Relaxed point defects in PtSiS (Pbca)

Each is one defect in a periodic cell, named by the atoms that it adds and removes. Nearby atoms may have rearranged, and its site needn't be the most stable one. Unless it was free, the lattice is the bulk crystal's, which may come from another functional.

One interstitial Pt atom (Pt33S32Si32, charge +3, atomic moments summing to 0.8 μB), loosely relaxed in r2SCAN+rVV10:
97
Lattice="0 11.6229 0 0 0 -11.7484 -11.5762 5.8114 0" pbc="T T T"
Pt -4.149 6.169 -11.339
Si -2.171 3.872 -10.955
Si -6.471 12.646 -10.958
Si -8.121 15.572 -10.959
Si -0.626 1.085 -10.937
Si -6.518 6.866 -10.925
Si -0.567 6.926 -10.889
Si -8.056 9.781 -10.942
Si -2.199 9.933 -10.928
Pt -2.818 1.705 -10.324
Pt -5.95 4.536 -10.316
Pt -0.059 4.681 -10.295
Pt -8.644 7.572 -10.297
Pt -5.871 10.448 -10.316
Pt -0.044 10.52 -10.294
Pt -8.62 13.361 -10.303
Pt -2.633 7.781 -10.133
S -9.335 5.247 -9.674
S -10.924 8.172 -9.676
S -9.337 11.052 -9.673
S -3.568 11.052 -9.656
S -5.162 13.882 -9.705
S -10.86 13.994 -9.65
S -3.548 4.893 -9.568
S -5.155 8.158 -9.643
S -6.442 5.217 -7.955
S -2.231 2.325 -7.916
S -0.64 5.249 -7.906
S -8.032 8.146 -7.927
S -2.17 8.224 -7.898
S -6.443 11.038 -7.941
S -0.642 11.069 -7.919
S -8.018 13.953 -7.93
Pt -8.751 4.667 -7.313
Pt -2.941 4.651 -7.266
Pt -11.505 7.576 -7.295
Pt -5.721 7.557 -7.332
Pt -8.75 10.474 -7.302
Pt -2.959 10.491 -7.293
Pt -11.473 13.395 -7.296
Pt -5.719 13.361 -7.321
Si -5.144 3.945 -6.688
Si -9.332 6.875 -6.679
Si -3.541 6.879 -6.712
Si -10.919 9.78 -6.661
Si -5.141 9.777 -6.682
Si -9.309 12.685 -6.672
Si -3.547 12.694 -6.667
Si -10.916 15.61 -6.668
Si -0.646 1.864 -5.053
Si -8.049 4.756 -5.078
Si -6.45 7.669 -5.079
Si -0.616 7.681 -5.06
Si -8.038 10.563 -5.062
Si -2.227 10.595 -5.059
Si -6.442 13.456 -5.082
Si -2.228 4.763 -5.034
Pt -5.873 4.051 -4.462
Pt -2.805 6.991 -4.484
Pt -0.064 4.071 -4.413
Pt -8.619 6.966 -4.442
Pt -5.858 9.873 -4.441
Pt -0.064 9.894 -4.428
Pt -8.609 12.772 -4.433
Pt -2.826 12.788 -4.427
S -5.141 6.386 -3.858
S -3.562 3.488 -3.809
S -10.926 6.404 -3.804
S -9.339 9.29 -3.813
S -3.547 9.317 -3.83
S -10.913 12.213 -3.791
S -5.14 12.198 -3.819
S -9.349 15.104 -3.829
S -6.548 3.389 -2.156
S -2.194 6.4 -2.187
S -8.07 6.383 -2.065
S -6.452 9.285 -2.066
S -0.645 9.318 -2.055
S -8.05 12.183 -2.063
S -2.248 12.208 -2.055
S -0.672 3.491 -2.038
Pt -5.814 6.938 -1.519
Pt -8.79 15.673 -1.452
Pt -3.007 4.034 -1.446
Pt -11.514 6.977 -1.434
Pt -8.761 9.87 -1.439
Pt -2.934 9.918 -1.43
Pt -5.74 12.741 -1.449
Pt -11.514 12.791 -1.424
Si -3.523 7.731 -1.144
Si -5.286 4.574 -0.935
Si -3.571 1.814 -0.802
Si -9.349 7.671 -0.799
Si -10.931 10.575 -0.799
Si -5.154 10.554 -0.805
Si -9.336 13.454 -0.798
Si -10.932 16.4 -0.798

One interstitial Pt atom (Pt33S32Si32, charge -1, atomic moments summing to 0.7 μB), relaxed in r2SCAN+rVV10:
97
Lattice="0 11.6229 0 0 0 -11.7484 -11.5762 5.8114 0" pbc="T T T"
Si -0.914 6.647 -11.153
Si -0.648 1.157 -10.981
Si -2.289 3.942 -10.95
Si -6.475 6.855 -10.977
Si -8.05 9.797 -10.951
Si -6.397 12.645 -10.972
Si -8.043 15.607 -10.961
Si -2.252 9.704 -10.942
Pt -3.128 7.352 -10.509
Pt -0.042 10.659 -10.364
Pt -2.83 1.741 -10.323
Pt -5.882 4.64 -10.331
Pt -0.103 4.626 -10.343
Pt -8.625 7.581 -10.338
Pt -5.855 10.445 -10.326
Pt -8.532 13.371 -10.338
S -3.599 5.139 -9.662
S -9.298 5.325 -9.717
S -5.209 8.109 -9.692
S -10.914 8.175 -9.682
S -3.537 10.982 -9.685
S -9.355 11.079 -9.713
S -5.129 13.917 -9.697
Pt -0.871 8.241 -9.605
S -10.334 14.355 -9.247
S -8.04 8.147 -7.951
S -2.223 2.326 -7.939
S -6.444 5.217 -7.943
S -0.657 5.226 -7.924
S -6.432 11.032 -7.946
S -0.641 11.063 -7.896
S -7.928 13.949 -7.884
S -2.261 8.19 -7.691
Pt -2.971 4.64 -7.301
Pt -8.743 4.675 -7.281
Pt -5.744 7.547 -7.32
Pt -11.502 7.563 -7.306
Pt -8.75 10.472 -7.322
Pt -2.966 10.478 -7.263
Pt -5.687 13.359 -7.296
Pt -11.463 13.335 -7.147
Si -5.145 3.95 -6.682
Si -3.6 6.82 -6.651
Si -9.329 6.88 -6.686
Si -10.933 9.779 -6.691
Si -5.152 9.764 -6.686
Si -9.274 12.676 -6.659
Si -3.52 12.688 -6.682
Si -10.912 15.593 -6.627
Si -0.648 1.851 -5.071
Si -2.25 4.74 -5.064
Si -8.04 4.751 -5.055
Si -6.454 7.655 -5.082
Si -8.035 10.556 -5.079
Si -6.418 13.456 -5.064
Si -0.675 7.642 -4.983
Si -2.247 10.567 -5.036
Pt -5.867 4.049 -4.44
Pt -0.072 4.058 -4.442
Pt -2.858 6.93 -4.422
Pt -8.622 6.964 -4.445
Pt -5.868 9.858 -4.445
Pt -0.087 9.869 -4.395
Pt -8.584 12.762 -4.425
Pt -2.815 12.778 -4.433
S -3.561 3.471 -3.827
S -10.929 6.393 -3.825
S -5.17 6.377 -3.835
S -9.342 9.29 -3.834
S -3.562 9.281 -3.823
S -10.902 12.19 -3.811
S -5.124 12.186 -3.824
S -9.342 15.092 -3.815
S -6.464 3.458 -2.066
S -0.681 3.489 -2.08
S -8.08 6.385 -2.078
S -2.268 6.375 -2.113
S -6.464 9.289 -2.071
S -8.034 12.211 -2.051
S -2.239 12.203 -2.06
S -0.656 9.285 -2.03
Pt -5.781 6.941 -1.5
Pt -11.507 7.005 -1.475
Pt -2.97 9.847 -1.452
Pt -8.759 9.88 -1.456
Pt -11.52 12.736 -1.483
Pt -5.701 12.754 -1.456
Pt -2.991 4.048 -1.447
Pt -8.778 15.676 -1.446
Si -3.625 7.646 -0.939
Si -3.542 1.831 -0.814
Si -5.173 4.744 -0.827
Si -9.341 7.679 -0.826
Si -10.934 10.542 -0.832
Si -5.139 10.544 -0.816
Si -9.352 13.463 -0.787
Si -10.933 16.426 -0.824

One interstitial Si atom (Pt32S32Si33, charge +2), loosely relaxed in r2SCAN+rVV10:
97
Lattice="0 11.6229 0 0 0 -11.7484 -11.5762 5.8114 0" pbc="T T T"
Si -2.335 9.841 -11.069
Si -0.656 1.084 -10.96
Si -2.257 3.963 -10.959
Si -0.67 6.782 -11.042
Si -6.431 6.874 -10.98
Si -8.033 9.763 -10.97
Si -6.397 12.673 -10.978
Si -8.018 15.58 -10.969
Pt -2.832 7.54 -10.446
Pt -2.829 1.755 -10.325
Pt -0.07 4.634 -10.334
Pt -5.856 4.672 -10.336
Pt -8.603 7.555 -10.332
Pt -5.856 10.458 -10.349
Pt -0.092 10.458 -10.335
Pt -8.563 13.355 -10.332
S -9.343 5.211 -9.715
S -3.533 5.261 -9.704
S -10.911 8.129 -9.697
S -5.093 8.135 -9.731
S -9.327 11.021 -9.704
S -3.559 11.051 -9.715
S -10.903 13.881 -9.749
S -5.125 13.962 -9.712
Si -1.428 8.671 -9.01
S -6.444 5.237 -7.962
S -8.013 8.138 -7.961
S -6.446 11.052 -7.969
S -8.017 13.956 -7.957
S -2.226 2.345 -7.947
S -0.648 5.238 -7.931
S -0.637 10.998 -7.904
Pt -8.743 4.661 -7.322
Pt -2.962 4.651 -7.318
Pt -11.495 7.578 -7.324
Pt -5.718 7.569 -7.337
Pt -8.737 10.447 -7.33
Pt -2.993 10.562 -7.255
Pt -5.719 13.389 -7.334
Pt -11.434 13.328 -7.212
S -2.167 8.294 -7.026
Si -5.156 3.96 -6.7
Si -9.317 6.877 -6.698
Si -10.915 9.788 -6.681
Si -5.179 9.807 -6.695
Si -9.243 12.651 -6.687
Si -3.558 12.759 -6.674
Si -3.674 6.734 -6.587
Si -10.855 15.572 -6.607
Si -0.644 1.841 -5.075
Si -8.031 4.746 -5.076
Si -2.24 4.711 -5.057
Si -6.453 7.658 -5.089
Si -8.032 10.543 -5.081
Si -6.423 13.461 -5.083
Si -0.652 7.641 -4.951
Si -2.235 10.611 -5.007
Pt -5.863 4.049 -4.454
Pt -8.616 6.953 -4.456
Pt -5.865 9.859 -4.455
Pt -0.058 4.039 -4.444
Pt -2.854 6.879 -4.38
Pt -0.059 9.87 -4.399
Pt -8.587 12.755 -4.449
Pt -2.825 12.8 -4.432
S -3.554 9.269 -3.856
S -3.563 3.469 -3.821
S -10.921 6.383 -3.818
S -5.168 6.37 -3.834
S -9.334 9.273 -3.832
S -10.882 12.163 -3.81
S -5.131 12.19 -3.832
S -9.327 15.084 -3.826
S -6.449 3.466 -2.079
S -0.661 3.46 -2.069
S -8.053 6.368 -2.083
S -2.232 6.365 -2.068
S -6.463 9.273 -2.093
S -0.662 9.27 -2.066
S -8.014 12.18 -2.088
S -2.245 12.209 -2.082
Pt -2.968 4.052 -1.451
Pt -5.755 6.949 -1.493
Pt -8.751 9.849 -1.461
Pt -2.996 9.872 -1.523
Pt -11.476 12.742 -1.473
Pt -5.715 12.768 -1.465
Pt -8.751 15.663 -1.454
Pt -11.508 6.95 -1.444
Si -3.59 7.642 -0.928
Si -5.164 10.551 -0.857
Si -3.547 1.847 -0.826
Si -5.149 4.751 -0.834
Si -9.327 7.644 -0.822
Si -10.917 10.529 -0.831
Si -9.299 13.441 -0.834
Si -10.923 16.367 -0.847

One interstitial Si atom (Pt32S32Si33, charge +4), loosely relaxed in r2SCAN+rVV10:
97
Lattice="0 11.6229 0 0 0 -11.7484 -11.5762 5.8114 0" pbc="T T T"
Si -6.322 12.929 -11.054
Si -0.67 1.049 -10.963
Si -2.31 3.959 -10.982
Si -8.049 4.072 -10.966
Si -6.456 6.844 -10.986
Si -0.684 6.859 -10.978
Si -8.035 9.594 -11.037
Si -2.256 9.765 -10.971
Pt -5.812 10.37 -10.389
Pt -2.841 1.752 -10.333
Pt -0.156 4.643 -10.327
Pt -5.866 4.665 -10.321
Pt -8.637 7.488 -10.321
Pt -2.837 7.565 -10.336
Pt -0.101 10.464 -10.328
Pt -8.653 13.437 -10.315
S -5.137 8.146 -9.767
S -9.378 5.215 -9.666
S -3.561 5.24 -9.704
S -10.948 8.112 -9.695
S -9.378 10.824 -9.664
S -3.574 11.036 -9.722
S -10.932 13.942 -9.727
S -5.102 13.999 -9.65
Si -7.422 11.656 -9.4
S -2.254 2.33 -7.952
S -0.674 5.229 -7.95
S -2.248 8.145 -7.959
S -0.684 11.034 -7.95
S -6.467 5.237 -7.935
S -8.048 8.127 -7.913
S -8.064 13.943 -7.869
S -6.511 11.145 -7.544
Pt -8.784 4.664 -7.303
Pt -2.978 4.66 -7.324
Pt -11.541 7.538 -7.32
Pt -5.739 7.551 -7.314
Pt -2.976 10.467 -7.324
Pt -11.531 13.369 -7.316
Pt -8.832 10.417 -7.197
Pt -5.721 13.428 -7.233
Si -5.143 4.018 -6.658
Si -9.37 6.869 -6.668
Si -3.539 6.859 -6.703
Si -11.021 9.74 -6.664
Si -3.531 12.698 -6.674
Si -10.964 15.586 -6.68
Si -5.037 9.645 -6.618
Si -9.41 12.661 -6.61
Si -0.668 1.831 -5.071
Si -8.058 4.749 -5.06
Si -2.27 4.745 -5.079
Si -6.474 7.639 -5.059
Si -0.673 7.657 -5.072
Si -2.246 10.569 -5.076
Si -8.084 10.558 -4.965
Si -6.471 13.509 -5
Pt -2.842 6.955 -4.461
Pt -0.111 4.044 -4.431
Pt -5.877 4.082 -4.421
Pt -8.645 6.95 -4.436
Pt -5.875 9.853 -4.43
Pt -0.09 9.862 -4.438
Pt -8.645 12.781 -4.399
Pt -2.836 12.767 -4.439
S -3.572 3.475 -3.829
S -10.946 6.375 -3.817
S -5.147 6.393 -3.829
S -9.392 9.264 -3.782
S -3.558 9.28 -3.846
S -10.955 12.189 -3.82
S -5.149 12.2 -3.806
S -9.365 15.098 -3.805
S -6.464 3.484 -2.073
S -0.69 3.452 -2.079
S -8.049 6.368 -2.076
S -2.257 6.374 -2.093
S -6.476 9.268 -2.081
S -0.682 9.265 -2.069
S -8.058 12.189 -2.052
S -2.25 12.182 -2.088
Pt -2.978 4.056 -1.47
Pt -11.535 6.94 -1.453
Pt -5.736 6.947 -1.466
Pt -8.788 9.836 -1.456
Pt -2.973 9.851 -1.47
Pt -11.539 12.751 -1.456
Pt -5.721 12.785 -1.495
Pt -8.777 15.675 -1.441
Si -5.129 10.577 -0.962
Si -9.381 13.467 -0.851
Si -3.514 1.847 -0.85
Si -5.143 4.751 -0.83
Si -9.371 7.608 -0.829
Si -3.551 7.631 -0.839
Si -10.985 10.531 -0.83
Si -10.965 16.36 -0.821

One interstitial Si atom (Pt32S32Si33, charge -2), loosely relaxed in r2SCAN+rVV10:
97
Lattice="0 11.6229 0 0 0 -11.7484 -11.5762 5.8114 0" pbc="T T T"
Si -6.654 6.702 -11.064
Si -8.073 9.745 -10.966
Si -2.265 9.764 -11.015
Si -6.464 12.773 -10.978
Si -8.077 15.578 -10.961
Si -0.679 1.045 -10.945
Si -2.266 3.974 -10.946
Si -0.63 6.859 -10.915
Si -5.196 8.307 -10.738
Pt -2.798 7.514 -10.481
Pt -5.91 10.551 -10.488
Pt -2.845 1.755 -10.35
Pt -5.896 4.619 -10.349
Pt -0.076 4.644 -10.315
Pt -8.713 7.516 -10.333
Pt -0.101 10.455 -10.326
Pt -8.628 13.406 -10.322
S -3.576 11.077 -9.804
S -9.371 5.195 -9.679
S -3.562 5.269 -9.726
S -10.972 8.121 -9.672
S -9.342 11.015 -9.695
S -10.931 13.946 -9.666
S -5.12 13.983 -9.706
S -4.503 8.365 -8.791
S -2.252 2.314 -7.952
S -6.458 5.181 -7.958
S -8.019 8.075 -7.953
S -6.437 10.99 -7.992
S -0.641 5.218 -7.929
S -0.663 11.016 -7.94
S -8.012 13.928 -7.944
S -2.088 8.159 -7.689
Pt -8.769 4.636 -7.308
Pt -2.961 4.653 -7.323
Pt -11.523 7.536 -7.317
Pt -8.736 10.42 -7.319
Pt -5.716 13.347 -7.34
Pt -2.951 10.46 -7.242
Pt -11.448 13.333 -7.236
Pt -5.738 7.439 -7.117
Si -5.149 3.943 -6.713
Si -9.34 6.856 -6.692
Si -10.927 9.745 -6.692
Si -5.16 9.741 -6.687
Si -9.285 12.633 -6.698
Si -3.551 12.662 -6.708
Si -10.934 15.566 -6.667
Si -3.497 6.844 -6.615
Si -0.672 1.835 -5.083
Si -8.06 4.736 -5.072
Si -2.257 4.73 -5.072
Si -8.048 10.526 -5.082
Si -6.441 13.443 -5.101
Si -6.504 7.604 -4.986
Si -0.653 7.634 -5.036
Si -2.252 10.563 -5.047
Pt -5.879 4.035 -4.471
Pt -0.086 4.038 -4.451
Pt -8.605 12.739 -4.451
Pt -2.843 12.775 -4.457
Pt -8.679 6.931 -4.42
Pt -2.816 6.916 -4.395
Pt -5.896 9.843 -4.444
Pt -0.087 9.855 -4.426
S -3.571 9.264 -3.857
S -3.574 3.465 -3.845
S -5.145 6.345 -3.827
S -10.979 6.377 -3.816
S -9.369 9.27 -3.832
S -10.922 12.176 -3.802
S -5.148 12.185 -3.847
S -9.355 15.071 -3.831
S -6.491 3.474 -2.096
S -0.689 3.482 -2.059
S -8.125 6.372 -2.093
S -6.486 9.281 -2.1
S -0.673 9.275 -2.066
S -8.053 12.19 -2.063
S -2.268 12.226 -2.085
S -2.271 6.396 -2.023
Pt -5.822 6.891 -1.558
Pt -8.794 9.849 -1.453
Pt -2.976 9.886 -1.53
Pt -5.728 12.807 -1.486
Pt -8.795 15.674 -1.455
Pt -2.989 4.071 -1.443
Pt -11.549 6.955 -1.441
Pt -11.51 12.758 -1.419
Si -5.184 4.74 -0.85
Si -3.658 7.713 -0.886
Si -5.148 10.592 -0.923
Si -3.569 1.868 -0.836
Si -9.388 7.651 -0.818
Si -10.954 10.55 -0.801
Si -9.344 13.459 -0.809
Si -10.967 16.366 -0.814

One interstitial Si atom (Pt32S32Si33, charge +3, atomic moments summing to 0.7 μB), loosely relaxed in r2SCAN+rVV10:
97
Lattice="0 11.6229 0 0 0 -11.7484 -11.5762 5.8114 0" pbc="T T T"
Si -6.339 12.802 -11.057
Si -0.672 1.05 -10.967
Si -2.311 3.958 -10.983
Si -6.454 6.855 -10.971
Si -0.688 6.863 -10.972
Si -8.025 9.639 -11.044
Si -2.269 9.775 -10.978
Si -8.05 15.642 -10.961
Pt -5.841 10.406 -10.434
Pt -2.847 1.748 -10.34
Pt -0.154 4.645 -10.328
Pt -5.872 4.66 -10.324
Pt -8.637 7.515 -10.328
Pt -2.848 7.573 -10.336
Pt -0.101 10.465 -10.333
Pt -8.63 13.389 -10.324
S -9.372 5.215 -9.682
S -3.568 5.239 -9.709
S -10.95 8.121 -9.703
S -5.159 8.16 -9.736
S -9.363 10.897 -9.711
S -3.594 11.034 -9.723
S -10.932 13.939 -9.727
S -5.126 13.979 -9.69
Si -7.35 11.639 -9.192
S -2.255 2.336 -7.963
S -0.679 5.231 -7.959
S -2.254 8.148 -7.961
S -0.685 11.035 -7.962
S -6.471 5.24 -7.944
S -8.052 8.137 -7.918
S -8.06 13.916 -7.883
Pt -8.785 4.667 -7.316
Pt -2.98 4.669 -7.329
Pt -11.545 7.538 -7.328
Pt -5.74 7.549 -7.316
Pt -2.977 10.47 -7.331
S -6.519 11.164 -7.275
Pt -11.535 13.371 -7.324
Pt -8.841 10.416 -7.199
Pt -5.712 13.451 -7.234
Si -5.143 4.033 -6.665
Si -9.37 6.874 -6.676
Si -3.544 6.863 -6.702
Si -11.031 9.741 -6.678
Si -3.525 12.707 -6.684
Si -10.965 15.589 -6.691
Si -5.031 9.641 -6.612
Si -9.422 12.659 -6.607
Si -0.668 1.83 -5.077
Si -8.058 4.747 -5.07
Si -2.274 4.747 -5.082
Si -6.468 7.63 -5.058
Si -0.672 7.655 -5.076
Si -2.246 10.569 -5.084
Si -8.075 10.549 -4.955
Si -6.468 13.516 -5
Pt -2.842 6.957 -4.46
Pt -0.114 4.043 -4.439
Pt -5.877 4.086 -4.423
Pt -8.645 6.945 -4.443
Pt -5.864 9.829 -4.412
Pt -0.088 9.861 -4.447
Pt -8.644 12.778 -4.402
Pt -2.835 12.768 -4.449
S -3.572 3.474 -3.833
S -10.946 6.373 -3.825
S -5.145 6.389 -3.822
S -9.399 9.255 -3.797
S -3.55 9.279 -3.847
S -10.956 12.187 -3.822
S -5.148 12.193 -3.832
S -9.362 15.096 -3.816
S -6.464 3.484 -2.075
S -0.692 3.454 -2.08
S -8.049 6.371 -2.075
S -2.258 6.379 -2.089
S -6.477 9.266 -2.084
S -0.665 9.266 -2.076
S -8.053 12.187 -2.063
S -2.246 12.186 -2.094
Pt -2.982 4.056 -1.471
Pt -11.531 6.941 -1.457
Pt -5.736 6.951 -1.457
Pt -8.796 9.837 -1.466
Pt -2.96 9.855 -1.49
Pt -11.533 12.753 -1.454
Pt -5.715 12.781 -1.512
Pt -8.773 15.672 -1.444
Si -5.121 10.566 -0.961
Si -3.528 1.842 -0.855
Si -5.15 4.751 -0.827
Si -9.366 7.618 -0.83
Si -3.553 7.647 -0.838
Si -10.983 10.533 -0.83
Si -9.367 13.465 -0.849
Si -10.958 16.36 -0.823

One interstitial Si atom (Pt32S32Si33, charge +1, atomic moments summing to 0.7 μB), loosely relaxed in r2SCAN+rVV10:
97
Lattice="0 11.6229 0 0 0 -11.7484 -11.5762 5.8114 0" pbc="T T T"
Si -2.322 9.818 -11.065
Si -0.649 1.073 -10.967
Si -2.251 3.958 -10.956
Si -0.653 6.787 -11.018
Si -6.425 6.868 -10.978
Si -8.027 9.753 -10.967
Si -6.394 12.664 -10.975
Si -8.026 15.578 -10.962
Pt -2.832 7.503 -10.461
Pt -0.105 10.464 -10.378
Pt -2.822 1.749 -10.328
Pt -0.063 4.628 -10.329
Pt -5.854 4.66 -10.338
Pt -8.6 7.547 -10.328
Pt -5.849 10.448 -10.346
Pt -8.56 13.345 -10.334
S -9.34 5.207 -9.701
S -3.535 5.245 -9.708
S -10.91 8.118 -9.695
S -5.086 8.12 -9.716
S -9.321 11.014 -9.706
S -3.551 11.037 -9.717
S -10.877 13.889 -9.748
S -5.119 13.952 -9.711
Si -1.47 8.638 -9.019
S -6.441 5.229 -7.963
S -8.016 8.14 -7.959
S -6.441 11.047 -7.97
S -8.015 13.954 -7.956
S -2.221 2.354 -7.948
S -0.653 5.253 -7.935
S -0.636 11.083 -7.879
Pt -2.964 4.649 -7.318
Pt -8.742 4.665 -7.324
Pt -11.493 7.584 -7.308
Pt -5.723 7.563 -7.334
Pt -8.741 10.461 -7.33
Pt -2.98 10.566 -7.254
Pt -5.716 13.385 -7.333
Pt -11.444 13.348 -7.222
S -2.198 8.28 -7.054
Si -5.155 3.958 -6.698
Si -9.32 6.878 -6.695
Si -10.922 9.795 -6.686
Si -5.17 9.804 -6.697
Si -9.256 12.663 -6.689
Si -3.548 12.76 -6.677
Si -3.68 6.729 -6.574
Si -10.88 15.605 -6.632
Si -0.642 1.855 -5.071
Si -8.035 4.744 -5.079
Si -2.241 4.715 -5.058
Si -6.454 7.657 -5.089
Si -8.035 10.547 -5.084
Si -6.423 13.46 -5.084
Si -0.66 7.645 -4.963
Si -2.231 10.612 -5.013
Pt -5.865 4.048 -4.451
Pt -8.616 6.953 -4.452
Pt -5.866 9.859 -4.456
Pt -0.06 4.054 -4.438
Pt -2.862 6.874 -4.374
Pt -0.061 9.871 -4.406
Pt -8.589 12.76 -4.449
Pt -2.822 12.804 -4.43
S -3.553 9.269 -3.861
S -3.563 3.471 -3.82
S -10.923 6.388 -3.822
S -5.172 6.37 -3.829
S -9.336 9.278 -3.832
S -10.886 12.176 -3.809
S -5.13 12.191 -3.835
S -9.33 15.087 -3.828
S -6.448 3.463 -2.075
S -0.661 3.468 -2.067
S -8.06 6.369 -2.079
S -2.227 6.366 -2.071
S -6.463 9.272 -2.092
S -0.659 9.272 -2.068
S -8.015 12.183 -2.087
S -2.241 12.211 -2.084
Pt -5.758 6.944 -1.497
Pt -11.506 6.961 -1.454
Pt -8.75 9.85 -1.459
Pt -2.997 9.865 -1.526
Pt -11.475 12.746 -1.463
Pt -5.709 12.762 -1.463
Pt -8.753 15.664 -1.453
Pt -2.966 4.055 -1.448
Si -3.593 7.633 -0.922
Si -5.157 10.543 -0.853
Si -3.541 1.845 -0.826
Si -5.148 4.75 -0.834
Si -9.329 7.644 -0.819
Si -10.917 10.534 -0.825
Si -9.3 13.444 -0.829
Si -10.924 16.379 -0.849

One interstitial Si atom (Pt32S32Si33, charge -1, atomic moments summing to 0.7 μB), relaxed in r2SCAN+rVV10:
97
Lattice="0 11.6229 0 0 0 -11.7484 -11.5762 5.8114 0" pbc="T T T"
Si -6.677 6.669 -11.072
Si -0.673 1.051 -10.95
Si -8.081 9.759 -10.956
Si -2.256 9.782 -10.996
Si -6.47 12.77 -10.977
Si -8.082 15.571 -10.958
Si -2.27 3.972 -10.948
Si -0.625 6.853 -10.948
Si -5.231 8.294 -10.844
Pt -2.781 7.537 -10.39
Pt -5.905 10.557 -10.448
Pt -2.841 1.755 -10.341
Pt -5.898 4.609 -10.34
Pt -0.084 4.645 -10.317
Pt -8.713 7.522 -10.33
Pt -0.096 10.461 -10.323
Pt -8.638 13.393 -10.321
S -3.566 11.085 -9.768
S -9.372 5.199 -9.679
S -3.565 5.257 -9.713
S -10.969 8.134 -9.676
S -9.351 11.023 -9.686
S -10.94 13.94 -9.675
S -5.127 13.972 -9.699
S -4.579 8.381 -8.887
S -6.44 10.997 -7.958
S -2.253 2.314 -7.947
S -6.458 5.193 -7.944
S -0.649 5.21 -7.931
S -8.019 8.087 -7.947
S -0.667 11.021 -7.943
S -8.021 13.927 -7.939
S -2.127 8.132 -7.8
Pt -8.77 4.636 -7.309
Pt -2.968 4.645 -7.319
Pt -11.522 7.54 -7.317
Pt -8.745 10.428 -7.311
Pt -2.964 10.462 -7.268
Pt -11.471 13.336 -7.267
Pt -5.72 13.347 -7.33
Pt -5.736 7.464 -7.154
Si -5.153 3.941 -6.703
Si -9.341 6.856 -6.69
Si -10.931 9.747 -6.688
Si -9.302 12.642 -6.69
Si -3.551 12.666 -6.697
Si -10.94 15.566 -6.678
Si -3.508 6.838 -6.628
Si -5.163 9.759 -6.647
Si -0.667 1.833 -5.081
Si -8.058 4.735 -5.072
Si -2.256 4.73 -5.072
Si -8.049 10.53 -5.071
Si -2.253 10.56 -5.059
Si -6.444 13.446 -5.09
Si -6.493 7.615 -4.997
Si -0.643 7.634 -5.048
Pt -5.877 4.035 -4.462
Pt -2.839 12.77 -4.452
Pt -0.085 4.038 -4.446
Pt -8.667 6.934 -4.425
Pt -2.81 6.93 -4.41
Pt -5.891 9.85 -4.421
Pt -0.084 9.854 -4.435
Pt -8.608 12.742 -4.445
S -3.571 3.465 -3.838
S -10.969 6.375 -3.82
S -5.135 6.35 -3.837
S -9.366 9.269 -3.826
S -3.563 9.271 -3.843
S -10.922 12.177 -3.809
S -5.146 12.19 -3.831
S -9.354 15.074 -3.831
S -6.488 3.468 -2.091
S -0.684 3.477 -2.063
S -8.107 6.371 -2.094
S -6.476 9.28 -2.087
S -0.664 9.275 -2.069
S -8.046 12.186 -2.062
S -2.263 12.219 -2.082
S -2.261 6.389 -2.035
Pt -5.8 6.882 -1.551
Pt -2.961 9.885 -1.511
Pt -5.728 12.795 -1.476
Pt -8.789 15.671 -1.455
Pt -2.987 4.061 -1.447
Pt -11.541 6.953 -1.447
Pt -8.787 9.85 -1.449
Pt -11.508 12.755 -1.439
Si -3.613 7.705 -0.864
Si -5.137 10.584 -0.897
Si -3.563 1.859 -0.83
Si -5.178 4.727 -0.845
Si -9.38 7.65 -0.82
Si -10.952 10.546 -0.807
Si -9.342 13.457 -0.815
Si -10.959 16.366 -0.814
